Relaxed structures from a DFT study of the reaction Al-N + H2O → Al-OH + H-N of one molecule with one Al-N bond in amorphous AlN

They can include metastable forms, forms that only their symmetry keeps from distorting, and reference structures, such as a clean host or a free molecule. Many lattices were held, and may come from another functional. Learned potentials proposed many of the starting structures, and made any amorphous part.

A cell of the film after the reaction (54 Al, 2 H, 54 N and 1 O atoms), relaxed in r2SCAN+rVV10:
111
Lattice="10.7429 0.1716 0.0752 0.1705 10.4716 0.0191 0.0749 0.0191 10.5014" pbc="T T T"
Al 5.009 0.651 0.106
N 8.445 3.413 0.09
Al 10.347 6.801 0.356
Al 7.035 7.562 0.402
Al 3.645 3.285 0.724
N 5.382 6.728 0.677
Al 7.779 0.36 0.821
N 8.418 6.312 0.769
N 2.525 7.712 0.756
Al 4.269 8.185 0.998
N 10.511 8.608 0.984
Al 2.493 5.957 1.238
N 0.627 5.649 1.439
N 5.312 3.71 1.46
N 7.553 9.101 1.451
N 10.525 2.608 1.713
N 2.211 10.483 1.748
N 5.124 0.659 1.946
Al 1.425 8.733 1.855
Al 8.694 3.048 1.96
N 2.374 3.101 2.104
Al 0.714 3.968 2.072
Al 5.234 5.454 2.092
N 7.686 1.552 2.174
Al 5.908 2.271 2.349
Al 9.218 8.733 2.317
H 9.754 0.567 2.439
Al 1.299 1.574 2.393
Al 8.223 5.896 2.692
N 3.507 5.729 2.825
N 4.483 8.692 2.755
Al 6.191 9.548 2.772
Al 3.808 10.444 2.854
O 9.99 10.28 3.073
Al 0.365 6.339 3.158
N 9.339 7.205 3.431
N 8.635 4.191 3.455
N 6.486 5.885 3.458
Al 2.759 4.197 3.602
N 1.535 7.815 3.554
Al 3.476 7.357 3.76
N 0.773 4.607 3.894
Al 7.531 1.18 4.023
N 0.858 1.586 4.197
N 6.194 2.482 4.192
Al 6.812 4.208 4.33
N 7.113 9.906 4.332
Al 10.167 3.312 4.6
N 3.745 0.511 4.656
H 9.089 9.482 4.751
Al 10.334 0.582 4.852
N 8.956 1.816 4.954
N 3.369 3.208 5.011
Al 2.359 1.639 5.225
Al 5.982 6.578 5.175
Al 4.814 2.067 5.256
Al 9.098 7.429 5.268
N 4.519 7.747 5.342
Al 0.97 8.082 5.312
N 9.915 9.215 5.345
Al 0.877 5.181 5.7
N 2.564 5.887 5.794
Al 3.987 9.531 5.81
N 5.788 4.845 5.956
Al 6.801 9.249 6.013
N 10.625 6.883 6.193
N 7.429 7.432 6.15
Al 3.705 4.519 6.255
N 10.683 3.849 6.405
N 2.224 8.904 6.424
Al 8.843 1.638 6.741
Al 3.276 7.258 6.716
N 10.498 0.737 6.959
N 2.349 1.388 7.118
Al 9.639 9.736 7.093
N 5.272 2.283 7.206
N 5.293 9.735 7.157
N 7.902 10.471 7.187
Al 1.216 2.836 7.447
Al 6.374 3.856 7.455
Al 1.572 10.337 7.501
Al 6.069 0.738 7.75
N 8.112 2.952 7.791
N 2.794 3.939 7.798
Al 9.633 4.133 7.929
Al 7.303 6.624 7.92
Al 10.264 7.007 8.054
Al 3.624 2.299 8.181
N 8.917 5.763 8.395
N 3.841 7.24 8.505
N 9.647 8.741 8.608
Al 5.068 8.661 8.698
N 6.322 5.166 8.832
Al 7.933 9.537 8.892
N 0.367 3.373 9.035
N 6.851 8.08 9.072
Al 1.816 4.777 9.156
N 0.879 6.485 9.177
N 1.612 9.7 9.276
Al 7.984 2.105 9.446
Al 2.236 7.821 9.444
N 6.71 0.71 9.649
Al 4.73 5.854 9.632
Al 10.583 9.729 9.95
N 3.653 1.767 10.007
Al 7.95 5.062 9.963
N 9.339 0.816 10.12
N 4.46 9.549 10.204
Al 2.678 0.09 10.371
Al 10.253 2.57 10.411
N 3.229 4.916 10.372

A cell of the film with the gas or its products, at a minimum along the reaction's path (54 Al, 2 H, 54 N and 1 O atoms), relaxed in r2SCAN+rVV10:
111
Lattice="10.7429 0.1716 0.0752 0.1705 10.4716 0.0191 0.0749 0.0191 10.5014" pbc="T T T"
Al 5.018 0.668 0.134
Al 10.491 6.805 0.291
Al 6.934 7.605 0.315
N 5.373 6.717 0.705
Al 7.81 0.335 0.83
Al 3.607 3.282 0.758
N 8.441 6.495 0.757
N 2.516 7.689 0.764
Al 4.256 8.182 1.023
N 10.512 8.657 0.992
Al 2.486 5.923 1.279
N 7.457 9.103 1.403
N 5.292 3.693 1.469
N 0.631 5.648 1.458
N 10.592 2.444 1.578
Al 8.788 2.878 1.786
N 2.226 10.456 1.784
Al 9 8.246 1.929
Al 1.44 8.712 1.878
N 5.116 0.692 1.977
N 2.297 3.142 2.11
Al 0.461 3.952 2.122
Al 5.224 5.417 2.127
N 7.696 1.516 2.189
Al 1.312 1.57 2.363
Al 5.929 2.297 2.39
Al 8.17 5.869 2.62
N 9.09 4.31 2.812
N 4.484 8.696 2.769
Al 6.176 9.592 2.789
N 3.51 5.723 2.862
Al 3.812 10.449 2.879
Al 0.335 6.33 3.185
N 9.284 7.167 3.386
N 6.507 5.781 3.508
Al 2.715 4.184 3.597
N 1.535 7.796 3.56
H 8.885 4.266 3.819
Al 3.46 7.363 3.775
Al 7.594 1.194 4.047
N 0.763 4.59 3.952
N 0.917 1.546 4.214
N 6.267 2.538 4.238
N 7.057 9.975 4.342
N 3.783 0.53 4.672
Al 6.636 4.274 4.657
Al 10.444 3.212 4.789
N 9.058 1.859 4.928
N 3.393 3.228 5.02
Al 10.431 0.611 5.062
Al 9.111 7.718 5.138
Al 5.965 6.654 5.204
Al 2.421 1.648 5.252
Al 4.85 2.074 5.268
N 4.502 7.78 5.341
Al 0.977 8.14 5.328
N 10.106 9.322 5.256
O 8.284 4.481 5.388
Al 0.857 5.251 5.728
H 8.464 5.36 5.756
Al 4.006 9.554 5.829
N 2.529 5.926 5.854
Al 6.824 9.312 6.012
N 5.599 4.961 6.087
N 10.561 6.929 6.135
N 7.453 7.495 6.123
Al 3.68 4.561 6.278
N 10.821 3.861 6.486
N 2.261 8.934 6.458
Al 8.82 1.665 6.741
Al 3.287 7.288 6.734
N 10.507 0.794 7.025
Al 9.687 9.732 7.014
N 2.394 1.399 7.142
N 5.311 2.31 7.218
N 5.31 9.77 7.165
N 7.932 10.505 7.167
Al 1.312 2.868 7.504
Al 6.378 3.91 7.497
Al 1.602 10.359 7.529
Al 6.09 0.761 7.763
N 8.117 2.966 7.802
N 2.864 3.95 7.846
Al 9.663 4.13 7.93
Al 7.342 6.682 7.91
Al 10.283 7.038 8
Al 3.679 2.309 8.209
N 8.958 5.785 8.391
N 3.876 7.261 8.519
N 9.683 8.761 8.564
Al 5.081 8.701 8.696
N 6.374 5.224 8.869
Al 7.998 9.603 8.876
N 0.416 3.411 9.045
N 6.875 8.145 9.032
N 0.919 6.512 9.134
Al 1.856 4.791 9.171
N 1.633 9.718 9.3
Al 7.976 2.114 9.435
Al 2.281 7.842 9.444
Al 4.736 5.857 9.645
N 6.699 0.735 9.654
Al 10.598 9.743 9.919
N 3.651 1.766 10.032
Al 8.013 5.112 9.955
N 9.297 0.779 10.054
N 4.474 9.551 10.233
Al 10.325 2.512 10.313
Al 2.692 0.097 10.404
N 3.246 4.927 10.396
N 8.581 3.446 10.522

A cell of the film after the reaction (54 Al, 2 H, 54 N and 1 O atoms), relaxed in r2SCAN+rVV10:
111
Lattice="10.7429 0.1716 0.0752 0.1705 10.4716 0.0191 0.0749 0.0191 10.5014" pbc="T T T"
Al 5.063 0.667 0.106
N 8.524 3.467 0.118
Al 10.514 6.802 0.245
Al 6.961 7.595 0.329
Al 3.705 3.293 0.706
N 5.385 6.727 0.667
N 2.545 7.723 0.731
N 8.452 6.451 0.84
Al 7.894 0.323 0.892
Al 4.286 8.206 0.988
N 10.521 8.634 0.985
Al 2.56 5.971 1.224
N 5.377 3.725 1.426
N 0.684 5.655 1.403
N 7.497 9.09 1.427
N 10.666 2.587 1.593
N 2.241 10.477 1.745
Al 1.455 8.729 1.847
N 5.15 0.703 1.947
Al 8.863 2.918 1.863
Al 9.011 8.151 1.919
Al 0.79 3.965 2.015
N 2.449 3.097 2.109
Al 5.271 5.451 2.089
N 7.759 1.532 2.233
Al 1.342 1.569 2.36
Al 5.963 2.306 2.353
N 4.505 8.716 2.732
N 3.552 5.748 2.826
Al 8.218 5.772 2.787
Al 6.194 9.599 2.782
Al 3.834 10.467 2.845
Al 0.405 6.344 3.139
N 8.936 4.104 3.281
N 9.341 7.109 3.405
N 6.496 5.801 3.534
N 1.561 7.823 3.528
Al 2.789 4.218 3.596
Al 3.483 7.398 3.746
H 8.157 3.652 3.767
N 0.833 4.614 3.859
Al 7.551 1.214 4.096
N 0.85 1.576 4.17
N 6.191 2.561 4.197
N 7.013 10.008 4.358
N 3.735 0.545 4.637
Al 10.351 3.305 4.59
Al 6.327 4.32 4.675
N 8.979 1.9 5.039
N 3.372 3.24 5.022
Al 10.384 0.656 5.074
Al 2.37 1.673 5.209
Al 5.946 6.715 5.239
Al 9.12 7.679 5.156
N 10.096 9.334 5.229
Al 4.811 2.05 5.263
N 4.492 7.843 5.312
Al 0.988 8.156 5.307
H 8.289 3.548 5.699
Al 0.825 5.266 5.672
N 2.48 5.974 5.806
Al 3.998 9.591 5.823
O 7.702 4.316 5.858
Al 6.834 9.336 6.025
N 5.391 5.095 6.089
N 10.57 6.957 6.143
N 7.452 7.528 6.131
Al 3.604 4.607 6.266
N 10.745 3.884 6.39
N 2.264 8.949 6.452
Al 3.298 7.301 6.697
Al 8.869 1.623 6.859
N 10.53 0.768 7.029
Al 9.706 9.701 7.005
N 2.388 1.426 7.102
N 5.357 2.348 7.164
N 5.32 9.814 7.161
N 7.955 10.493 7.187
Al 6.491 3.981 7.339
Al 1.278 2.893 7.439
Al 1.622 10.371 7.517
Al 6.128 0.805 7.758
N 2.826 3.963 7.808
N 8.207 2.926 7.92
Al 9.667 4.163 7.916
Al 7.397 6.696 7.905
Al 10.321 7.054 8
Al 3.696 2.345 8.15
N 9.011 5.818 8.456
N 3.901 7.278 8.483
N 9.703 8.775 8.584
Al 5.109 8.713 8.672
N 6.424 5.234 8.808
Al 8.003 9.601 8.883
N 0.418 3.439 9.008
N 6.898 8.143 9.043
Al 1.872 4.808 9.141
N 0.966 6.533 9.111
N 1.656 9.738 9.289
Al 2.313 7.87 9.408
Al 7.995 2.136 9.534
Al 4.781 5.867 9.579
N 6.754 0.729 9.665
Al 10.623 9.763 9.929
N 3.709 1.786 9.982
Al 8.025 5.117 9.972
N 9.37 0.825 10.139
N 4.497 9.567 10.203
Al 10.338 2.579 10.321
Al 2.726 0.124 10.368
N 3.285 4.93 10.358

A cell of the film with the gas or its products, at a minimum along the reaction's path (54 Al, 2 H, 54 N and 1 O atoms), relaxed in r2SCAN+rVV10:
111
Lattice="10.9752 -0.1282 -0.0879 -0.1298 10.3361 -0.1407 -0.0897 -0.1391 10.4446" pbc="T T T"
Al 9.143 2.492 -0.105
Al 2.881 6.702 0.11
N 5.552 2.515 0.239
N 10.466 3.831 0.191
N 6.043 5.389 0.216
N 10.851 8.025 0.363
Al 0.693 2.571 0.624
Al 7.083 6.813 0.561
N 3.792 8.315 0.734
Al 3.781 2.547 0.911
Al 10.789 9.908 0.921
N 6.406 0.223 1.246
Al 7.577 9.302 1.203
Al 2.573 9.74 1.158
N 1.823 5.925 1.341
N 8.742 6.102 1.257
N 8.442 2.708 1.611
Al 9.41 4.432 1.641
Al 6.729 2.043 1.74
Al 0.625 7.143 1.8
N 3.505 0.979 1.855
Al 5.388 4.913 1.923
N 6.684 7.828 2.081
N 9.13 10.029 2.137
N 3.925 3.72 2.309
Al 4.805 7.891 2.268
N 1.162 9.896 2.425
Al 5.082 0.341 2.582
N 0.512 2.345 2.588
Al 9.476 1.587 2.715
Al 2.841 5.237 2.707
Al 7.799 6.533 2.831
N 4.409 6.228 2.891
Al 2.008 1.221 3.036
N 6.876 4.939 3.247
N 5.91 1.783 3.448
N 9.892 4.599 3.481
N 4.535 9.263 3.495
N 0.496 7.357 3.574
Al 8.802 9.202 3.797
Al 4.379 2.744 3.887
Al 0.514 3.741 3.915
Al 0.629 9.125 3.963
Al 8.236 3.998 4.238
N 8.666 7.349 4.208
Al 5.466 5.627 4.327
Al 10.164 6.281 4.266
N 8.69 2.135 4.44
N 1.924 4.937 4.351
N 2.966 1.404 4.685
Al 5.817 8.884 4.799
Al 7.017 1.333 4.888
Al 3.357 9.86 4.87
N 7.396 9.857 4.87
N 10.252 9.884 5.02
N 4.812 4.101 5.112
Al 1.625 6.864 5.153
N 1.863 8.841 5.318
N 5.872 7.087 5.358
Al 10.044 1.492 5.579
N 0.441 2.907 5.633
Al 3.181 4.653 5.73
Al 7.63 6.858 5.712
N 8.104 4.997 5.956
H 9.122 5.157 5.984
N -0.119 6.302 6.118
N 4.597 9.37 6.168
Al 2.058 2.061 6.271
Al 8.681 9.617 6.295
N 3.096 6.41 6.357
Al 0.763 9.612 6.539
N 6.208 1.772 6.61
Al 0.221 4.492 6.631
Al 4.584 7.54 6.644
Al 5.208 3.368 6.783
N 3.27 3.244 7.122
N 8.187 7.999 7.052
N 9.277 0.946 7.249
Al 9.861 7.173 7.408
Al 5.29 0.266 7.483
H 9.702 2.69 7.547
N 1.349 0.86 7.582
O 9.795 3.678 7.569
Al 8.027 4.514 7.843
Al 7.599 1.476 7.906
N 10.728 8.795 7.862
N 6.071 4.509 8.01
Al 2.37 6.157 8.022
N 1.133 4.78 8.195
N 5.278 7.594 8.433
Al 10.632 0.36 8.511
Al 7.015 8.479 8.496
N 6.787 -0.012 8.629
N 9.334 5.916 8.722
Al 2.598 3.781 8.821
N 4.14 0.128 9.038
N 7.881 2.914 9.046
Al 5.174 5.793 8.987
N 2.281 7.644 8.989
Al 10.583 4.608 9.106
Al 2.408 0.827 9.188
N 3.478 5.315 9.325
Al 3.875 8.6 9.308
Al 0.813 8.534 9.425
Al 6.314 3.653 9.71
Al 5.67 0.592 10.052
N 2.27 2.495 10.117
N 7.791 8.087 10.106
N 1.387 10.057 10.201
N 10.266 0.945 10.259
Al 9.28 6.982 10.262

A cell of the film after the reaction (54 Al, 2 H, 54 N and 1 O atoms), relaxed in r2SCAN+rVV10:
111
Lattice="10.9752 -0.1282 -0.0879 -0.1298 10.3361 -0.1407 -0.0897 -0.1391 10.4446" pbc="T T T"
Al 9.155 2.507 -0.106
Al 2.885 6.721 0.105
N 5.564 2.532 0.239
N 10.48 3.845 0.187
N 6.053 5.406 0.21
N 10.86 8.041 0.362
Al 0.704 2.583 0.622
Al 7.092 6.829 0.555
N 3.8 8.332 0.728
Al 3.792 2.564 0.909
Al 10.8 9.922 0.92
N 6.417 0.241 1.247
Al 7.588 9.318 1.2
Al 2.583 9.756 1.155
N 1.826 5.942 1.336
N 8.753 6.117 1.251
N 8.456 2.724 1.61
Al 9.423 4.448 1.636
Al 6.741 2.062 1.741
Al 0.626 7.156 1.804
N 3.515 0.995 1.851
Al 5.402 4.926 1.915
N 6.694 7.844 2.076
N 9.141 10.043 2.136
N 3.937 3.738 2.31
Al 4.816 7.912 2.259
N 1.174 9.911 2.424
Al 5.092 0.361 2.582
N 0.525 2.359 2.584
Al 9.489 1.601 2.712
Al 2.849 5.255 2.699
Al 7.808 6.548 2.826
N 4.416 6.247 2.873
Al 2.02 1.237 3.034
N 6.889 4.954 3.245
N 5.92 1.802 3.448
N 9.917 4.618 3.475
N 4.545 9.28 3.491
N 0.495 7.37 3.577
Al 8.813 9.219 3.796
Al 4.393 2.767 3.891
Al 0.533 3.756 3.911
Al 0.637 9.139 3.961
Al 8.289 4.019 4.238
N 8.674 7.364 4.201
N 1.94 4.954 4.345
Al 5.463 5.66 4.306
Al 10.165 6.29 4.287
N 8.704 2.15 4.435
N 2.974 1.425 4.685
Al 5.827 8.903 4.796
Al 7.028 1.352 4.886
Al 3.366 9.878 4.869
N 7.407 9.876 4.869
N 10.261 9.9 5.019
N 4.83 4.127 5.124
Al 1.626 6.884 5.153
N 1.872 8.859 5.316
N 5.888 7.106 5.351
Al 10.054 1.508 5.576
N 0.443 2.932 5.631
Al 3.185 4.672 5.731
Al 7.658 6.876 5.703
H 6.94 4.756 5.948
N 7.951 4.964 5.947
N -0.116 6.336 6.119
N 4.606 9.385 6.165
Al 2.054 2.082 6.269
Al 8.692 9.634 6.296
N 3.104 6.429 6.352
Al 0.769 9.627 6.538
N 6.211 1.784 6.61
Al 0.177 4.53 6.614
Al 4.596 7.555 6.638
Al 5.183 3.359 6.804
N 8.197 8.013 7.049
N 3.268 3.257 7.121
N 9.284 0.966 7.246
Al 9.871 7.182 7.399
Al 5.3 0.276 7.483
H 9.698 2.711 7.532
N 1.354 0.876 7.58
O 9.789 3.7 7.556
Al 7.606 1.494 7.907
Al 8.079 4.54 7.855
N 10.732 8.812 7.861
N 6.072 4.513 8.011
Al 2.37 6.175 8.014
N 1.133 4.795 8.173
N 5.287 7.606 8.428
Al 10.638 0.377 8.509
Al 7.023 8.492 8.492
N 6.797 0.002 8.629
N 9.347 5.929 8.722
Al 2.594 3.799 8.816
N 4.15 0.144 9.036
N 7.895 2.931 9.047
Al 5.176 5.803 8.983
N 2.287 7.662 8.983
Al 10.604 4.626 9.107
Al 2.416 0.843 9.185
N 3.477 5.332 9.32
Al 3.882 8.614 9.302
Al 0.819 8.552 9.422
Al 6.327 3.668 9.707
Al 5.679 0.608 10.053
N 2.279 2.512 10.113
N 7.801 8.103 10.102
N 1.397 10.074 10.199
N 10.276 0.959 10.258
Al 9.29 7 10.259

A cell of the film after the reaction (54 Al, 2 H, 54 N and 1 O atoms), relaxed in r2SCAN+rVV10:
111
Lattice="10.9752 -0.1282 -0.0879 -0.1298 10.3361 -0.1407 -0.0897 -0.1391 10.4446" pbc="T T T"
Al 9.363 7.104 -0.159
Al 3.007 6.844 0.031
N 5.606 2.516 0.2
N 5.983 5.389 0.207
N 10.538 3.885 0.258
N 10.814 8.073 0.341
Al 7.047 6.802 0.545
Al 0.749 2.529 0.726
N 3.903 8.371 0.679
H 1.256 5.749 0.842
Al 3.818 2.557 0.91
Al 10.756 9.991 0.898
Al 2.664 9.756 1.083
N 6.395 0.213 1.245
N 8.671 6.062 1.216
Al 7.553 9.272 1.194
N 1.926 6.321 1.369
N 8.445 2.671 1.551
Al 6.728 2.036 1.735
Al 9.3 4.415 1.685
H 0.727 4.492 1.672
N 3.494 0.983 1.873
Al 5.4 4.927 1.948
Al 0.818 7.703 1.914
N 6.666 7.804 2.081
N 9.1 9.967 2.107
O 1.424 4.029 2.177
N 4.009 3.72 2.313
Al 4.807 7.875 2.286
N 1.257 9.609 2.388
Al 5.091 0.324 2.592
N 0.34 1.907 2.625
Al 9.419 1.504 2.721
Al 2.785 5.165 2.742
Al 7.801 6.521 2.821
N 4.356 6.218 2.925
Al 1.982 1.051 3.051
N 6.898 4.93 3.253
N 5.909 1.759 3.445
N 9.918 4.548 3.465
N 4.539 9.247 3.507
N 0.527 7.326 3.635
Al 0.53 3.614 3.793
Al 8.81 9.159 3.778
Al 4.389 2.731 3.879
Al 0.628 9.094 4.063
N 8.69 7.316 4.188
Al 5.49 5.604 4.34
Al 10.181 6.232 4.299
N 8.669 2.112 4.42
Al 8.302 4.014 4.364
N 1.835 4.906 4.601
N 2.94 1.371 4.679
Al 5.854 8.847 4.792
N 7.41 9.836 4.84
Al 7.027 1.315 4.874
Al 3.395 9.852 4.904
N 10.261 9.86 5.007
N 4.813 4.08 5.114
Al 1.658 6.912 5.202
N 5.917 7.057 5.362
N 1.902 8.864 5.372
Al 10.002 1.506 5.597
N 0.393 2.883 5.621
Al 7.695 6.745 5.709
Al 3.234 4.663 5.798
N 8.216 4.944 5.985
N -0.024 6.431 6.143
N 4.654 9.359 6.179
Al 2.027 2.059 6.261
Al 0.463 4.631 6.3
Al 8.685 9.576 6.268
N 3.14 6.423 6.404
N 6.232 1.77 6.603
Al 4.64 7.523 6.645
Al 0.771 9.612 6.575
Al 5.227 3.342 6.774
N 8.189 7.964 7.038
N 3.279 3.22 7.128
N 9.26 0.885 7.207
Al 9.87 7.158 7.382
Al 5.338 0.283 7.472
N 1.347 0.869 7.589
Al 7.952 4.633 7.763
Al 7.665 1.512 7.867
N 10.712 8.809 7.871
N 6.031 4.5 8.022
Al 2.286 6.183 8.008
N 1.034 4.688 8.106
N 5.294 7.578 8.432
Al 10.597 0.403 8.458
Al 7.04 8.481 8.481
N 6.828 0.017 8.632
N 9.336 5.872 8.697
Al 2.567 3.751 8.791
N 8.052 3.039 8.929
N 4.159 0.163 9.015
Al 5.116 5.77 8.98
N 2.284 7.704 8.961
Al 10.594 4.645 9.142
Al 2.409 0.849 9.176
Al 3.921 8.65 9.226
N 3.381 5.328 9.312
Al 0.794 8.584 9.426
Al 6.386 3.676 9.7
Al 5.701 0.593 10.039
N 2.291 2.5 10.126
N 7.777 8.061 10.096
N 10.289 0.983 10.204
N 1.403 10.092 10.223
Al 9.117 2.391 10.302

A cell of the film after the reaction (54 Al, 2 H, 54 N and 1 O atoms), relaxed in r2SCAN+rVV10:
111
Lattice="10.9752 -0.1282 -0.0879 -0.1298 10.3361 -0.1407 -0.0897 -0.1391 10.4446" pbc="T T T"
Al 2.796 6.683 0.15
N 5.638 2.533 0.248
N 10.506 3.941 0.298
N 6.045 5.394 0.25
N -0.069 8.068 0.444
Al 7.108 6.81 0.571
N 3.665 8.283 0.817
Al 3.875 2.554 0.915
Al 10.758 9.895 0.922
Al 1.193 3.639 1.002
Al 7.58 9.274 1.23
Al 2.495 9.791 1.161
N 6.419 0.202 1.253
N 8.779 6.117 1.28
N 1.759 5.605 1.369
N 8.491 2.689 1.527
Al 6.78 2.03 1.733
Al 9.343 4.413 1.695
N 3.541 0.979 1.828
Al 0.483 6.913 1.778
Al 5.41 4.924 1.968
N 6.661 7.81 2.074
N 9.124 10.025 2.155
Al 4.777 7.898 2.308
N 3.932 3.716 2.353
N 1.117 10.031 2.43
Al 5.101 0.342 2.587
N 0.715 2.581 2.586
Al 9.436 1.591 2.693
Al 2.87 5.207 2.86
Al 7.811 6.556 2.853
Al 2.052 1.316 3.005
N 4.397 6.232 2.954
N 6.913 4.954 3.268
N 5.936 1.789 3.442
N 9.923 4.647 3.501
N 0.564 7.356 3.513
N 4.565 9.279 3.524
Al 8.825 9.223 3.821
Al 4.415 2.74 3.932
Al 0.65 9.151 3.916
Al 0.482 3.753 3.988
N 8.685 7.374 4.216
Al 10.19 6.335 4.298
N 8.704 2.156 4.393
Al 8.311 4.064 4.382
Al 5.523 5.637 4.375
N 1.887 4.946 4.525
N 2.992 1.454 4.689
Al 5.852 8.888 4.828
Al 7.04 1.34 4.892
Al 3.391 9.903 4.888
N 7.412 9.865 4.869
N 10.277 9.885 4.992
N 4.83 4.122 5.132
Al 1.683 6.986 5.169
N 1.888 8.9 5.28
N 5.922 7.094 5.398
Al 9.985 1.492 5.584
Al 7.694 6.763 5.747
N 0.358 2.963 5.753
Al 3.245 4.703 5.812
N 8.211 4.958 6.006
N -0.006 6.506 6.089
N 4.625 9.393 6.197
Al 2.072 2.084 6.284
Al 8.695 9.559 6.303
Al 0.43 4.746 6.407
N 3.144 6.476 6.385
Al 0.76 9.625 6.525
N 6.214 1.788 6.618
Al 4.642 7.571 6.688
Al 5.244 3.383 6.799
N 3.295 3.265 7.13
N 8.182 7.957 7.08
N 9.21 0.876 7.161
Al 9.885 7.154 7.384
Al 5.297 0.294 7.519
N 1.404 0.854 7.567
H 10.78 2.619 7.551
Al 7.958 4.624 7.793
N 10.712 8.812 7.819
Al 7.647 1.525 7.884
Al 2.351 6.258 8.026
N 6.033 4.542 8.052
N 1.124 4.856 8.1
Al 10.604 0.55 8.43
O 10.653 2.612 8.521
N 5.275 7.626 8.504
Al 7.029 8.496 8.514
N 6.802 0.026 8.653
N 9.38 5.786 8.655
Al 2.61 3.835 8.777
N 8.005 3.024 8.977
Al 10.611 4.413 9.043
Al 5.144 5.812 9.045
N 2.247 7.7 9.042
N 4.116 0.163 9.104
Al 2.363 0.923 9.256
N 3.427 5.378 9.335
Al 0.765 8.611 9.393
Al 3.849 8.619 9.365
Al 6.402 3.68 9.72
H 8.899 0.071 10.037
Al 5.687 0.6 10.069
N 7.842 8.062 10.107
N 9.799 0.56 10.155
N 2.343 2.661 10.179
Al 9.318 6.902 10.21
N 1.266 10.156 10.212
Al 9.253 2.385 10.253

A cell of the film after the reaction (54 Al, 2 H, 54 N and 1 O atoms), relaxed in r2SCAN+rVV10:
111
Lattice="10.7429 0.1716 0.0752 0.1705 10.4716 0.0191 0.0749 0.0191 10.5014" pbc="T T T"
Al 5.043 0.678 0.085
N 8.471 3.452 0.116
H 8.932 8.685 0.318
Al 10.392 6.797 0.424
N 5.521 6.814 0.647
Al 3.688 3.278 0.678
N 2.582 7.714 0.712
N 8.505 6.3 0.804
Al 7.877 0.163 0.909
Al 4.333 8.232 0.958
Al 7.18 7.605 1.077
N 10.45 8.714 1.108
Al 2.581 5.964 1.224
N 5.367 3.724 1.345
N 0.736 5.647 1.432
N 10.596 2.644 1.676
N 2.198 10.486 1.693
Al 1.497 8.725 1.805
N 5.112 0.719 1.932
Al 8.77 2.969 1.943
Al 5.33 5.425 2.042
N 2.447 3.079 2.095
Al 0.791 3.963 2.068
N 7.737 1.485 2.199
Al 5.964 2.325 2.294
N 7.642 9.042 2.254
Al 1.298 1.576 2.352
Al 8.41 5.773 2.669
N 4.496 8.746 2.727
N 3.615 5.729 2.8
Al 9.372 8.704 2.783
Al 3.769 10.487 2.786
Al 6.123 9.734 3.008
Al 0.538 6.291 3.157
N 6.627 5.892 3.348
N 8.768 4.116 3.439
N 9.525 7 3.44
N 1.645 7.802 3.49
Al 2.862 4.18 3.575
Al 3.568 7.38 3.702
N 0.887 4.59 3.895
Al 7.512 1.352 4.085
N 6.207 2.703 4.115
N 0.845 1.61 4.163
Al 7.045 4.286 4.37
N 3.659 0.516 4.576
Al 10.21 3.313 4.599
N 6.617 10.433 4.612
N 10.048 9.318 4.853
Al 10.376 0.671 4.994
N 8.965 1.855 5.037
N 3.467 3.194 5.004
Al 6.167 6.678 5.028
Al 2.376 1.669 5.198
Al 4.935 1.926 5.16
Al 9.201 7.505 5.155
Al 1.023 8.189 5.202
N 4.595 7.712 5.298
Al 0.848 5.241 5.678
Al 4.031 9.549 5.73
N 2.559 5.88 5.802
N 7.549 7.639 5.92
Al 6.78 9.361 6.029
N 6.515 5.062 6.065
N 10.674 7.011 6.166
Al 3.457 4.431 6.305
N 10.716 3.884 6.401
N 2.3 8.903 6.353
Al 3.316 7.259 6.661
Al 8.833 1.542 6.824
Al 9.63 9.589 6.838
N 10.502 0.607 6.902
N 2.319 1.396 7.09
N 5.309 2.288 7.139
N 5.235 9.815 7.137
N 7.932 10.406 7.19
Al 1.606 10.291 7.446
Al 1.22 2.85 7.467
Al 6.478 3.775 7.466
Al 7.238 6.333 7.503
Al 6.105 0.75 7.795
N 8.168 2.876 7.86
N 2.777 3.9 7.869
Al 9.628 4.111 7.923
Al 10.259 6.997 8.032
Al 3.656 2.259 8.141
N 8.891 5.752 8.304
N 3.804 7.216 8.47
N 6.695 7.895 8.536
N 9.75 8.737 8.454
Al 4.977 8.677 8.572
Al 7.963 9.257 8.722
N 6.313 5.065 8.843
N 0.369 3.397 9.03
Al 1.796 4.777 9.204
N 0.846 6.484 9.213
N 1.648 9.677 9.234
H 6.66 7.423 9.443
Al 2.234 7.794 9.408
Al 7.99 2.073 9.55
N 6.686 0.764 9.642
Al 4.78 5.838 9.594
Al 10.606 9.817 9.844
Al 7.936 5.101 9.934
N 3.65 1.76 9.97
N 9.412 0.866 10.148
N 4.509 9.555 10.151
Al 2.709 0.093 10.316
Al 10.272 2.588 10.398
N 3.275 4.932 10.354
O 8.091 8.971 10.464
